Relaxed structures: P31c Si3N4(10-10) on Ia-3 La2O3(110)

2 cells of Si3N4(10-10) on 1 of La2O3(110), with [1-213] along [1-1-1]; the film is strained by +3.5% and +1.0% in the plane and −1.4% along its normal. The learned potential PET-MAD placed the film on the substrate, for up to three pairs of terminations. DFT then relaxed up to 6 Å on each side of the interface, with the rest of the substrate held and the rest of the film rigid, and the same atoms of each slab alone.

The interface (40 La, 96 N, 60 O and 72 Si atoms), relaxed in r2SCAN+rVV10:
268
Lattice="9.8162 0 0 -3.2721 9.2548 0 0 0 51.84" pbc="T T F"
O 0.89 4.561 6.6
La 4.711 0.272 6.656
O 4.1 2.507 6.668
O 7.115 6.402 6.8
La 1.665 2.4 6.887
La 4.948 6.988 6.861
O 2.652 7.501 6.879
La -1.365 4.477 7.046
O -0.659 2.122 7.137
O 2.568 0.045 7.211
La 1.816 5.771 8.376
O 5.628 8.332 8.543
O 5.627 0.937 8.629
O 4.325 5.663 8.583
La -1.796 7.83 8.666
La 4.753 3.272 8.763
O 2.262 3.368 8.908
O 7.13 3.611 8.858
O -0.551 5.779 8.86
La 8.031 1.32 8.974
O 2.236 6.903 10.523
O -0.788 9.168 10.458
La 4.723 7.082 10.555
O -0.532 2.456 10.681
La 4.898 0.006 10.761
La -1.616 4.638 10.761
O 7.094 6.813 10.811
La 1.826 2.185 10.971
O 4.312 2.358 10.97
O 7.343 0.053 11.053
La -1.45 7.966 12.512
O 7.095 3.458 12.583
O 4.314 5.945 12.598
La 8.367 1.421 12.74
O -0.551 5.642 12.672
La 1.822 6.048 12.74
O 2.231 3.675 12.808
O 0.895 0.901 12.898
O 0.895 8.362 12.883
La 4.722 3.602 12.969
O 4.167 9.246 14.444
La 7.994 4.759 14.516
O -2.488 7.166 14.533
O 4.056 2.019 14.655
La 1.636 2.314 14.744
La 4.908 6.941 14.744
O -0.784 2.609 14.834
O 5.649 4.636 15.044
O 2.488 6.716 14.955
La 1.822 9.123 14.972
La 8.367 1.025 16.519
O 2.377 3.726 16.59
O -0.895 5.52 16.605
O 1.041 0.953 16.68
La 4.722 3.207 16.748
La -1.823 7.834 16.748
O 0.551 8.241 16.816
O 5.993 1.169 16.905
O 5.503 7.937 16.891
La 1.45 5.916 16.976
O 8.775 2.271 18.541
La 1.45 2.446 18.523
O 5.76 4.558 18.451
O 2.721 7.071 18.662
La 4.908 0 18.752
O 3.823 2.184 18.841
La -1.636 4.627 18.752
La 5.095 6.809 18.98
O -2.231 6.984 18.962
O 0.784 4.697 19.052
O 1.03 1.285 20.593
La 5.122 3.324 20.563
O 0.525 8.058 20.602
O 5.99 1.003 20.672
La 1.843 6.039 20.739
La 8.349 1.406 20.758
O 7.481 3.756 20.85
O 4.188 5.506 20.931
O 5.474 8.27 20.881
La -1.856 8.226 20.992
La 4.721 0.085 22.515
O 4.01 2.486 22.534
O 1.017 4.661 22.481
La 1.634 2.344 22.677
O 7.238 6.745 22.713
La 4.897 6.821 22.809
O 2.539 7.212 22.837
O -0.71 2.101 22.93
La -1.433 4.621 22.895
O 2.32 0.027 23.168
O 6.852 3.509 24.105
O 5.849 0.891 24.361
La 1.734 5.846 24.541
O -0.435 6.197 24.463
La 4.772 2.833 24.815
O 4.515 5.344 24.843
La -1.793 7.871 24.794
O 5.304 8.234 24.813
La 7.943 1.662 24.891
O 1.859 3.335 24.899
Si 5.151 8.237 26.431
Si 1.782 3.537 26.507
Si 4.654 5.188 26.504
N 2.972 4.802 26.847
N 9.667 0.104 26.928
N 5.627 3.891 26.995
N -0.759 8.442 27.001
N 7.183 0.019 27.132
N 0.558 4.634 27.18
N 5.075 6.72 27.174
N 1.869 2.057 27.285
N 8.443 2.619 27.256
Si 1.459 0.375 27.496
N 1.742 7.306 27.495
Si 8.443 1.067 27.828
Si 1.842 5.634 27.845
Si -0.665 3.85 28.171
Si 2.795 8.502 28.227
Si 0.318 8.073 28.256
Si 6.225 3.949 28.604
N 4.683 0.118 28.896
N 7.813 4.776 28.885
Si 5.144 6.736 28.932
Si 1.803 2.251 29.029
N 1.529 0.556 29.246
N 0.424 3.189 29.447
N 5.047 5.078 29.395
N 6.652 7.433 29.408
N 3.806 7.721 29.433
N 8.619 0.788 29.494
N 3.361 2.793 29.486
N 2.186 5.383 29.5
N -0.224 6.905 29.501
N 6.199 2.416 29.569
Si -1.875 6.279 29.821
Si 4.632 1.613 29.853
Si 3.561 4.45 29.998
Si -3.099 9.085 29.993
Si 7.495 1.63 30.492
Si 1.034 6.17 30.521
Si 0.18 3.33 31.126
Si 3.484 7.947 31.106
N 6.727 0.394 31.469
N 8.421 2.686 31.507
N 0.217 5.011 31.525
N 7.568 6.198 31.546
N 1.908 7.293 31.503
N 4.256 1.522 31.571
N 3.492 4.328 31.719
N -3.072 8.963 31.706
N 1.392 2.35 31.997
N 4.664 6.978 31.997
Si 3.103 2.705 32.233
Si 6.375 7.333 32.233
Si 5.55 0.969 32.611
Si -0.994 5.596 32.611
Si 0.645 0.97 32.806
Si 3.917 5.598 32.806
Si 8.011 2.703 33.186
Si 1.466 7.33 33.186
N 6.298 2.348 33.42
N -0.246 6.976 33.42
N -1.444 4.333 33.728
N 1.829 8.961 33.728
N 9.147 1.522 33.816
N 2.603 6.15 33.816
N 1.842 0.385 33.943
N 3.558 2.663 33.914
N 5.114 5.013 33.943
N 6.83 7.29 33.914
Si 5.132 3.314 34.313
Si -1.412 7.942 34.313
Si 2.644 1.597 34.918
Si 5.916 6.225 34.918
Si -0.285 1.67 35.502
Si -1.43 4.474 35.462
Si 2.987 6.298 35.502
Si 1.842 9.101 35.462
N 1.297 2.435 35.705
N 4.569 7.062 35.705
N 6.628 0.491 36.032
N 3.764 0.811 36.015
N 8.264 2.805 35.993
N 5.397 3.12 36.016
N 0.084 5.118 36.032
N 7.036 5.439 36.015
N 1.72 7.432 35.993
N -1.148 7.747 36.016
N 9.477 0.12 36.321
N 2.933 4.747 36.321
Si 1.351 3.985 36.526
Si 4.623 8.612 36.526
Si 6.751 2.159 36.567
Si 0.207 6.787 36.567
Si 4.28 3.912 37.111
Si -2.264 8.539 37.111
Si 3.496 1.002 37.716
Si 6.768 5.629 37.716
N 1.922 0.349 38.115
N 3.476 2.7 38.086
N 5.194 4.977 38.115
N 6.748 7.327 38.086
N 0.965 3.838 38.211
N 4.237 8.465 38.211
N 6.736 2.022 38.3
N 0.191 6.649 38.3
N 4.664 0.037 38.608
N 7.936 4.664 38.608
Si 6.375 0.392 38.843
Si -0.169 5.019 38.843
Si 2.278 3.282 39.222
Si 5.55 7.91 39.222
Si 7.189 3.284 39.416
Si 0.645 7.912 39.416
Si 1.466 0.389 39.797
Si 4.739 5.017 39.797
N 9.57 0.034 40.031
N 3.026 4.662 40.031
N 1.829 2.02 40.339
N 5.101 6.647 40.339
N 5.875 3.836 40.427
N -0.669 8.463 40.427
N 6.802 0.342 40.52
N 8.386 2.695 40.499
N 0.258 4.97 40.52
N 1.842 7.322 40.499
Si 8.37 1.012 40.878
Si 1.826 5.639 40.878
Si -0.662 3.882 41.508
Si 2.61 8.51 41.508
Si 1.792 2.14 42.047
Si 5.064 6.768 42.047
Si 6.259 3.942 42.163
Si -0.285 8.57 42.163
N 4.608 0.006 42.453
N 7.88 4.634 42.453
N 1.676 0.464 42.564
N 8.653 0.848 42.554
N 0.438 3.085 42.56
N 4.948 5.091 42.564
N 2.109 5.476 42.554
N 3.71 7.713 42.56
N 3.12 2.826 42.862
N 6.392 7.453 42.862
Si 3.417 4.476 43.011
Si -3.127 9.104 43.011
N 6.225 2.454 43.076
N -0.319 7.082 43.076
Si 7.584 1.598 43.72
Si 1.04 6.225 43.72
Si 5.12 1.144 43.759
Si -1.424 5.771 43.759
Si 0.17 3.42 44.225
Si 3.442 8.048 44.225
N 6.593 0.422 44.465
N 0.049 5.05 44.465
Si 3.054 2.576 44.656
Si 6.326 7.204 44.656
N 8.724 2.322 44.83
N 3.392 4.34 44.836
N 2.18 6.949 44.83
N -3.152 8.967 44.836
N 4.07 1.386 45.01
N 7.342 6.013 45.01
N 1.376 2.464 45.143
N 4.648 7.092 45.143
Si 0.176 1.288 45.268
Si 3.448 5.916 45.268

The strained slab of P31c Si3N4(10-10) alone (96 N and 72 Si atoms), relaxed in r2SCAN+rVV10:
168
Lattice="9.8162 0 0 -3.2721 9.2548 0 0 0 32" pbc="T T F"
Si 1.837 3.591 6.714
Si 5.109 8.218 6.714
N 9.577 0.132 6.862
N 3.033 4.76 6.862
N 5.724 3.699 6.982
N -0.82 8.327 6.982
N 7.111 0.001 7.167
N 1.774 2.02 7.158
N 0.567 4.628 7.167
N 5.046 6.647 7.158
Si 1.434 0.267 7.345
Si 4.707 4.894 7.345
N 8.244 2.728 7.532
N 1.7 7.356 7.532
Si 8.371 1.093 7.77
Si 1.827 5.721 7.77
Si 6.773 3.456 8.235
Si 0.229 8.084 8.235
Si -0.577 3.909 8.271
Si 2.695 8.537 8.271
N 4.605 0.14 8.913
N 7.877 4.768 8.914
Si 1.795 2.172 8.981
Si 5.066 6.799 8.981
N 1.491 0.514 9.137
N 4.763 5.141 9.137
N 8.626 0.76 9.444
N 3.325 2.778 9.432
N 2.082 5.387 9.445
N 6.597 7.405 9.432
N 6.262 2.311 9.531
N 0.477 3.158 9.452
N -0.283 6.939 9.531
N 3.749 7.785 9.452
Si 4.64 1.635 9.816
Si -1.905 6.262 9.817
Si 3.438 4.446 9.959
Si -3.106 9.074 9.959
Si 7.524 1.563 10.495
Si 0.98 6.191 10.495
Si 0.188 3.317 11.126
Si 3.46 7.944 11.127
N 6.752 0.372 11.508
N 4.273 1.548 11.543
N 8.436 2.653 11.493
N 0.208 4.999 11.508
N 7.545 6.175 11.543
N 1.892 7.28 11.493
N 3.481 4.329 11.679
N -3.063 8.957 11.679
N 1.388 2.341 11.982
N 4.66 6.969 11.982
Si 3.1 2.696 12.218
Si 6.372 7.323 12.218
Si 5.547 0.959 12.597
Si -0.997 5.587 12.597
Si 0.642 0.961 12.791
Si 3.914 5.589 12.791
Si 8.007 2.694 13.171
Si 1.463 7.321 13.171
N 6.294 2.339 13.406
N -0.25 6.966 13.406
N -1.447 4.324 13.714
N 1.825 8.952 13.714
N 9.144 1.513 13.802
N 2.6 6.141 13.802
N 1.838 0.376 13.928
N 3.555 2.654 13.9
N 5.11 5.003 13.928
N 6.827 7.281 13.9
Si 5.129 3.305 14.298
Si -1.415 7.933 14.298
Si 2.64 1.588 14.904
Si 5.912 6.215 14.904
Si -1.433 4.465 15.447
Si 1.839 9.092 15.447
Si -0.288 1.661 15.488
Si 2.984 6.289 15.488
N 1.294 2.426 15.691
N 4.566 7.053 15.691
N 6.625 0.482 16.018
N 3.761 0.802 16
N 8.261 2.796 15.978
N 5.393 3.111 16.001
N 0.081 5.109 16.018
N 7.033 5.429 16
N 1.716 7.423 15.978
N -1.151 7.738 16.001
N 9.474 0.111 16.307
N 2.93 4.738 16.307
Si 1.347 3.975 16.512
Si 4.619 8.603 16.512
Si 6.748 2.15 16.552
Si 0.203 6.778 16.552
Si 4.277 3.902 17.096
Si -2.268 8.53 17.096
Si 3.493 0.993 17.702
Si 6.765 5.62 17.702
N 1.918 0.34 18.1
N 3.473 2.691 18.071
N 5.191 4.967 18.1
N 6.745 7.318 18.071
N 0.962 3.829 18.197
N 4.234 8.456 18.197
N 6.732 2.013 18.286
N 0.188 6.64 18.286
N 4.66 0.028 18.593
N 7.932 4.655 18.593
Si 6.372 0.382 18.829
Si -0.172 5.01 18.829
Si 2.275 3.273 19.207
Si 5.547 7.9 19.207
Si 7.186 3.275 19.402
Si 0.642 7.902 19.402
Si 1.463 0.38 19.782
Si 4.735 5.008 19.782
N 9.567 0.025 20.017
N 3.022 4.653 20.017
N 1.825 2.01 20.324
N 5.097 6.638 20.324
N 5.872 3.827 20.413
N -0.672 8.454 20.413
N 6.799 0.333 20.505
N 8.383 2.686 20.484
N 0.254 4.96 20.505
N 1.839 7.313 20.484
Si 8.367 1.003 20.863
Si 1.823 5.63 20.863
Si -0.665 3.873 21.493
Si 2.607 8.5 21.493
Si 1.788 2.131 22.032
Si 5.06 6.758 22.032
Si 6.255 3.933 22.148
Si -0.289 8.561 22.148
N 7.876 4.625 22.439
N 1.332 9.252 22.439
N 1.673 0.455 22.549
N 8.65 0.839 22.539
N 0.435 3.076 22.545
N 4.945 5.082 22.549
N 2.106 5.466 22.539
N 3.707 7.703 22.545
N 3.117 2.816 22.847
N 6.389 7.444 22.847
Si 3.413 4.467 22.997
Si -3.131 9.094 22.997
N 6.222 2.445 23.061
N -0.322 7.072 23.061
Si 5.116 1.134 23.745
Si 7.581 1.589 23.706
Si -1.428 5.762 23.745
Si 1.037 6.216 23.706
Si 0.166 3.411 24.211
Si 3.439 8.038 24.211
N 6.59 0.413 24.451
N 0.046 5.041 24.451
Si 3.051 2.567 24.642
Si 6.323 7.194 24.642
N 8.721 2.312 24.815
N 3.388 4.33 24.821
N 2.176 6.94 24.815
N -3.156 8.958 24.821
N 4.067 1.377 24.995
N 7.339 6.004 24.995
N 1.372 2.455 25.129
N 4.644 7.082 25.129
Si 0.173 1.279 25.253
Si 3.445 5.907 25.253

The interface (40 La, 96 N, 60 O and 72 Si atoms), relaxed in r2SCAN+rVV10:
268
Lattice="9.8162 0 0 -3.2721 9.2548 0 0 0 51.84" pbc="T T F"
O 5.573 0.933 6.613
La 1.867 5.608 6.562
O 4.21 5.542 6.745
O 5.866 8.563 6.658
La 4.71 3.201 6.802
La -1.835 7.83 6.769
O -0.43 5.976 6.853
La 7.859 1.274 6.964
O 2.182 3.456 6.965
O 6.941 3.511 7.06
O -0.828 9.176 8.278
O 2.235 6.875 8.442
La 4.751 7.072 8.36
O -0.577 2.401 8.587
La -1.573 4.601 8.583
La 1.604 9.248 8.634
O 7.155 6.83 8.683
O 7.274 0.117 8.93
La 1.767 2.192 8.896
O 4.268 2.349 8.915
O 7.106 3.474 10.506
O 4.337 5.976 10.495
La -1.453 7.955 10.473
O -0.543 5.659 10.616
La 8.341 1.429 10.671
O 2.224 3.686 10.744
La 1.822 6.041 10.672
O 0.886 0.883 10.823
O 0.866 8.359 10.808
La 4.739 3.617 10.881
La 7.994 4.759 12.424
O -2.488 7.166 12.442
O 4.167 9.246 12.353
O 4.056 2.019 12.563
La 1.636 2.314 12.653
O -0.784 2.609 12.742
La 4.908 6.941 12.653
O 2.488 6.716 12.864
La 1.822 9.123 12.881
O 5.649 4.636 12.953
La 8.367 1.025 14.428
O 2.377 3.726 14.499
O -0.895 5.52 14.514
O 1.041 0.953 14.589
La 4.722 3.207 14.656
La -1.823 7.834 14.656
O 0.551 8.241 14.724
O 5.993 1.169 14.814
O 5.503 7.937 14.799
La 1.45 5.916 14.885
O 8.775 2.271 16.45
La 1.45 2.446 16.432
O 5.76 4.558 16.36
O 2.721 7.071 16.571
La 4.908 0 16.66
O 3.823 2.184 16.75
La -1.636 4.627 16.66
La 5.095 6.809 16.889
O -2.231 6.984 16.871
O 0.784 4.697 16.96
La 5.095 3.339 18.436
O 1.041 1.318 18.521
O 0.551 8.085 18.506
O 5.993 1.014 18.596
La 8.367 1.421 18.664
La 1.822 6.048 18.664
O 5.503 8.302 18.732
O 7.439 3.735 18.807
O 4.167 5.529 18.821
La -1.823 8.23 18.892
O 4.018 2.501 20.397
O 0.837 4.668 20.426
La 4.71 0.125 20.466
O 7.361 6.638 20.632
La 4.925 6.973 20.615
La 1.613 2.276 20.671
O 2.478 7.231 20.755
O 2.348 0.003 20.9
O 8.978 2.047 20.96
La -1.453 4.504 20.972
La 1.841 5.639 22.422
O 4.326 5.563 22.413
O 5.68 0.92 22.537
La 4.83 3.237 22.538
O 5.541 8.304 22.524
O 2.171 3.37 22.683
La -1.823 8.031 22.777
La 7.933 1.165 23.012
O 7.295 3.567 22.974
O -0.434 5.921 23.025
O 2.493 0.443 24.017
La 4.796 6.851 24.304
O 6.981 6.635 24.425
O 4.328 2.637 24.595
La -1.668 4.881 24.765
O -0.321 1.05 24.862
La 2.042 2.603 24.855
O 2.765 5.282 24.884
La 4.542 0.46 25.039
O 3.579 8.82 24.992
Si -0.205 0.819 26.462
Si 3.045 5.354 26.485
Si 3.57 8.612 26.656
N 3.846 6.895 26.838
N 0.477 2.325 27.025
N -1.293 4.557 27.129
N 4.474 4.547 27.212
N 2.082 9.148 27.197
N -2.089 9.199 27.168
N 8.227 0.2 27.252
N 3.26 2.016 27.26
N 1.648 4.845 27.302
Si 0.171 3.918 27.577
N 6.636 6.513 27.608
Si 1.809 1.444 27.846
Si 5.013 6.078 27.858
Si 4.156 3.123 28.209
Si -2.427 7.926 28.294
Si 7.829 5.46 28.391
Si 5.243 0.429 28.809
Si 8.238 0.298 29.005
N 5.473 2.194 28.991
N -1.127 6.929 28.985
Si 1.849 4.9 29.057
N 0.349 4.078 29.313
N 1.481 1.57 29.528
N 8.385 1.957 29.474
N 3.182 3.911 29.495
N 4.654 6.307 29.531
N 1.834 6.554 29.523
N 6.331 8.621 29.51
N 3.437 8.918 29.508
N 6.919 4.55 29.606
N 0.54 9.11 29.696
Si 6.873 2.795 29.905
Si 0.3 7.358 29.927
Si 0.12 2.547 30.048
Si 3.33 7.286 30.063
Si 2.613 0.809 30.573
Si 5.774 5.491 30.582
Si 3.392 3.731 31.183
Si 6.646 8.385 31.179
N -1.562 8.929 31.549
N 3.305 2.036 31.575
N 6.911 2.393 31.618
N 4.962 4.327 31.587
N 6.544 6.684 31.568
N 0.337 6.966 31.638
N -0.016 2.533 31.764
N 3.237 7.175 31.782
N 2.069 4.545 32.062
N 5.341 9.173 32.062
Si 8.377 1.65 32.298
Si 1.833 6.277 32.298
Si 5.924 3.378 32.676
Si -0.62 8.006 32.676
Si 1.017 3.382 32.871
Si 4.289 8.009 32.871
Si 3.467 1.649 33.251
Si 6.739 6.276 33.251
N 6.976 4.543 33.486
N 0.432 9.17 33.486
N 4.884 2.534 33.794
N -1.66 7.161 33.794
N 1.975 2.327 33.882
N 5.247 6.954 33.882
N 8.186 2.065 33.98
N 0.066 4.315 34.008
N 1.641 6.692 33.98
N 3.338 8.942 34.008
Si 8.275 3.766 34.378
Si 1.731 8.393 34.378
Si 7.486 0.848 34.984
Si 0.942 5.475 34.984
Si 5.012 2.593 35.527
Si -1.532 7.22 35.527
Si 1.987 2.738 35.568
Si 5.259 7.366 35.568
N 2.181 4.484 35.771
N 5.453 9.112 35.771
N 6.372 1.642 36.08
N 3.479 1.921 36.058
N 8.004 3.951 36.081
N 5.115 4.235 36.098
N -0.173 6.269 36.08
N 6.751 6.549 36.058
N 1.459 8.578 36.081
N -1.429 8.863 36.098
N 0.543 2.171 36.387
N 3.815 6.798 36.387
Si 3.375 0.28 36.632
Si 0.351 0.424 36.592
Si 6.647 4.907 36.632
Si 3.624 5.052 36.592
Si -0.694 3.162 37.176
Si 2.578 7.789 37.176
Si 6.64 1.452 37.782
Si 0.096 6.08 37.782
N 8.248 2 38.151
N 0.006 4.378 38.18
N 1.704 6.627 38.151
N 3.278 9.006 38.18
N 0.342 0.012 38.277
N 3.614 4.639 38.277
N 3.25 0.22 38.365
N 6.522 4.847 38.365
N 5.341 2.232 38.673
N -1.203 6.859 38.673
Si 5.105 3.964 38.909
Si -1.439 8.591 38.909
Si 9.196 1.065 39.287
Si 2.652 5.692 39.287
Si 4.289 1.068 39.482
Si 7.561 5.696 39.482
Si 0.195 3.962 39.862
Si 3.467 8.59 39.862
N 0.432 2.229 40.097
N 3.704 6.857 40.097
N 8.156 0.22 40.404
N 1.612 4.847 40.404
N 5.247 0.013 40.492
N -1.297 4.64 40.492
N 3.334 2 40.564
N 4.916 4.35 40.585
N 6.606 6.628 40.564
N -1.628 8.977 40.585
Si 1.753 1.424 40.943
Si 5.025 6.051 40.943
Si 4.198 3.12 41.573
Si -2.346 7.748 41.573
Si 8.282 0.225 42.112
Si 1.738 4.853 42.112
Si 5.22 0.41 42.228
Si -1.324 5.037 42.228
N 5.331 2.169 42.519
N -1.213 6.796 42.519
N 1.504 1.636 42.619
N 3.08 3.892 42.625
N 0.195 4.185 42.629
N 4.777 6.264 42.619
N 6.352 8.519 42.625
N 3.468 8.813 42.629
N 8.485 1.706 42.927
N 1.941 6.334 42.927
Si 0.126 2.536 43.077
N 7.1 4.51 43.141
Si 3.398 7.163 43.077
N 0.556 9.137 43.141
Si 2.568 0.878 43.786
Si 6.233 3.031 43.825
Si 5.84 5.505 43.786
Si -0.311 7.658 43.825
Si 3.485 3.75 44.291
Si 6.757 8.378 44.291
N 5.062 4.18 44.531
N -1.482 8.807 44.531
Si 8.272 1.56 44.722
Si 1.728 6.188 44.722
N 2.87 2.194 44.895
N 0.006 2.467 44.901
N 6.142 6.822 44.895
N 3.278 7.094 44.901
N 6.812 2.122 45.075
N 0.267 6.749 45.075
N 2.182 4.568 45.209
N 5.454 9.196 45.209
Si 1.473 3.046 45.333
Si 4.745 7.673 45.333

The interface (40 La, 96 N, 60 O and 72 Si atoms), relaxed in r2SCAN+rVV10:
268
Lattice="9.8162 0 0 -3.2721 9.2548 0 0 0 53.76" pbc="T T F"
La 4.711 0.272 7.411
O 4.1 2.507 7.422
O 0.89 4.561 7.354
La 1.665 2.4 7.642
O 7.115 6.402 7.554
La 4.948 6.988 7.615
O 2.652 7.501 7.634
La -1.365 4.477 7.801
O -0.659 2.122 7.892
O 2.568 0.045 7.966
La 1.816 5.771 9.131
O 4.325 5.663 9.338
O 5.628 8.332 9.297
O 5.627 0.937 9.384
La -1.796 7.83 9.421
La 4.753 3.272 9.518
O 7.13 3.611 9.613
O -0.551 5.779 9.614
La 8.031 1.32 9.729
O 2.262 3.368 9.662
O -0.788 9.168 11.212
O 2.236 6.903 11.277
La 4.723 7.082 11.31
O -0.532 2.456 11.435
La 4.898 0.006 11.515
La -1.616 4.638 11.515
O 7.094 6.813 11.566
La 1.826 2.185 11.726
O 4.312 2.358 11.725
O 7.343 0.053 11.808
O 7.095 3.458 13.338
La -1.45 7.966 13.267
O -0.551 5.642 13.427
O 4.314 5.945 13.352
La 8.367 1.421 13.495
La 1.822 6.048 13.495
O 2.231 3.675 13.563
O 0.895 8.362 13.638
O 0.895 0.901 13.652
La 4.722 3.602 13.723
O 4.167 9.246 15.198
La 7.994 4.759 15.27
O -2.488 7.166 15.288
O 4.056 2.019 15.409
La 1.636 2.314 15.499
La 4.908 6.941 15.499
O -0.784 2.609 15.588
O 2.488 6.716 15.709
La 1.822 9.123 15.727
O 5.649 4.636 15.799
La 8.367 1.025 17.274
O 2.377 3.726 17.345
O 1.041 0.953 17.434
O -0.895 5.52 17.36
La 4.722 3.207 17.502
La -1.823 7.834 17.502
O 5.503 7.937 17.645
O 0.551 8.241 17.57
O 5.993 1.169 17.66
La 1.45 5.916 17.731
O 5.76 4.558 19.206
O 8.775 2.271 19.296
La 1.45 2.446 19.278
O 2.721 7.071 19.417
La 4.908 0 19.506
La -1.636 4.627 19.506
O 3.823 2.184 19.596
La 5.095 6.809 19.734
O -2.231 6.984 19.717
O 0.784 4.697 19.806
La 8.318 1.326 21.437
La 5.107 3.359 21.413
O 0.504 8.102 21.374
O 5.957 1.01 21.492
O 0.993 1.357 21.453
O 4.1 5.541 21.524
La 1.791 6.06 21.493
O 7.595 3.66 21.58
O 5.55 8.19 21.683
La -1.849 8.241 21.759
O 3.74 2.369 23.204
La 4.625 0.169 23.336
O 0.607 4.726 23.272
La 4.886 6.524 23.504
O 2.541 7.404 23.513
La 1.506 2.381 23.561
O 5.842 4.272 23.62
O 8.868 1.963 23.717
La 8.076 4.343 23.692
O -2.286 6.716 23.683
O -1.17 9.253 23.902
O 3.413 4.997 24.339
O 5.754 1.287 25.146
La 1.647 5.9 25.115
La 4.577 3.363 25.348
La 7.891 1.059 25.517
La -1.939 7.923 25.493
O 5.535 8.188 25.927
O 1.884 3.771 26.1
N 5.868 5.688 26.386
N 2.84 1.413 26.494
N 7.539 3.371 26.677
N 0.846 8.104 26.686
N 3.327 6.854 26.871
N 0.107 1.91 27.028
Si 4.983 7.009 26.985
Si 1.675 2.525 27.098
O -1.274 5.811 27.067
Si 7.019 4.863 27.218
Si 3.402 0.163 27.34
Si 2.102 7.537 27.728
Si 8.771 2.864 27.764
Si -0.407 5.806 28.495
N 5.468 7.487 28.694
Si 6.285 1.178 28.842
N 7.838 1.795 28.848
N 2.192 2.932 28.784
N -0.328 4.112 28.825
N 1.209 6.439 28.767
N 2.906 8.776 28.806
N 3.148 0.237 29.036
N 6.546 4.868 28.966
N 5.084 2.289 29.232
N -1.449 6.895 29.384
Si 3.349 1.909 29.512
Si 6.664 6.516 29.511
Si 0.946 3.539 29.845
Si 4.254 8.111 29.793
Si 5.963 3.662 30.051
Si -0.626 8.218 30.128
Si 1.752 6.411 30.422
Si 8.363 1.791 30.502
N 0.228 2.171 30.721
N 3.465 6.784 30.652
N 7.98 0.135 30.975
N 1.435 4.785 30.993
N 7.185 2.96 31.092
N 0.67 7.614 31.103
N 2.966 1.94 31.193
N 4.735 4.184 31.201
N 6.187 6.595 31.175
N -1.818 8.815 31.254
Si 1.411 1.248 31.602
Si 4.648 5.879 31.578
Si 3.908 2.976 32.189
Si -2.65 7.593 32.192
Si 7.955 0.06 32.733
Si 1.41 4.687 32.733
Si 6.809 2.863 32.773
Si 0.265 7.491 32.773
N 5.227 2.099 32.977
N -1.317 6.726 32.977
N 1.128 1.414 33.287
N 8.077 1.729 33.264
N 2.761 3.722 33.286
N -0.104 4.043 33.303
N 4.4 6.041 33.287
N 1.532 6.356 33.264
N 6.032 8.35 33.286
N 3.168 8.67 33.303
N 6.863 4.414 33.593
N 0.319 9.041 33.593
Si 5.174 0.549 33.797
Si -0.227 2.374 33.838
Si -1.371 5.177 33.797
Si 3.046 7.002 33.838
Si 2.244 0.622 34.382
Si 5.516 5.249 34.382
Si 3.028 3.532 34.988
Si 6.301 8.159 34.988
N 3.048 1.834 35.357
N 4.602 4.184 35.386
N 6.321 6.461 35.357
N -1.942 8.812 35.386
N 5.559 0.696 35.483
N -0.985 5.323 35.483
N -0.211 2.512 35.571
N 3.061 7.139 35.571
N 1.861 4.497 35.879
N 5.133 9.124 35.879
Si 0.149 4.142 36.115
Si 3.421 8.77 36.115
Si 4.246 1.252 36.493
Si 7.518 5.879 36.493
Si 9.151 1.25 36.688
Si 2.607 5.877 36.688
Si 5.058 4.144 37.068
Si -1.486 8.772 37.068
N 6.771 4.499 37.302
N 0.227 9.127 37.302
N 4.696 2.514 37.61
N -1.848 7.141 37.61
N 0.649 0.698 37.698
N 3.921 5.325 37.698
N 7.955 1.835 37.825
N -0.306 4.185 37.796
N 1.411 6.462 37.825
N 2.966 8.812 37.796
Si 7.936 3.533 38.195
Si 1.392 8.16 38.195
Si 7.153 0.623 38.8
Si 0.608 5.25 38.8
Si 4.682 2.373 39.344
Si -1.862 7.001 39.344
Si 0.265 0.55 39.384
Si 3.537 5.177 39.384
N 1.955 4.412 39.587
N 5.227 9.04 39.587
N 6.033 1.409 39.897
N 3.168 1.729 39.914
N 7.672 3.728 39.898
N 4.805 4.043 39.875
N -0.512 6.036 39.897
N 6.44 6.356 39.914
N 1.128 8.355 39.898
N -1.74 8.67 39.875
N 0.319 2.1 40.203
N 3.591 6.728 40.203
Si 3.046 0.061 40.449
Si 1.902 2.863 40.408
Si 6.318 4.688 40.449
Si 5.174 7.49 40.408
Si -1.028 2.936 40.993
Si 2.244 7.563 40.993
Si 6.303 1.223 41.586
Si -0.241 5.85 41.586
N 7.865 1.897 42.002
N -0.218 4.155 41.962
N 1.321 6.524 42.002
N 3.054 8.782 41.962
N 2.278 2.98 42.096
N 5.55 7.608 42.096
N 3.065 0.173 42.192
N 6.337 4.801 42.192
N 5.132 2.175 42.469
N -1.413 6.803 42.469
Si 3.449 1.814 42.713
Si 6.721 6.441 42.713
Si 0.986 3.611 43.096
Si 4.258 8.239 43.096
Si 5.851 3.531 43.329
Si -0.693 8.159 43.329
Si 8.276 1.855 43.688
Si 1.732 6.483 43.688
N 0.19 2.224 43.921
N 3.462 6.852 43.921
N 7.957 0.226 44.197
N 1.413 4.853 44.197
Si 1.409 1.162 44.388
N 2.959 1.807 44.373
N 7.125 2.962 44.367
N 4.545 4.141 44.352
Si 4.681 5.79 44.388
N 6.231 6.434 44.373
N 0.581 7.589 44.367
N -1.999 8.769 44.352
Si 3.768 2.896 45.558
Si 7.04 7.523 45.558
Si 8.258 0.138 45.948
Si 6.619 2.304 45.921
Si 1.713 4.765 45.948
Si 0.075 6.932 45.921
N 5.062 2.164 46.252
N -1.482 6.791 46.252
N 2.568 3.528 46.494
N 5.84 8.155 46.494
N 7.894 1.561 46.629
N 1.35 6.188 46.629
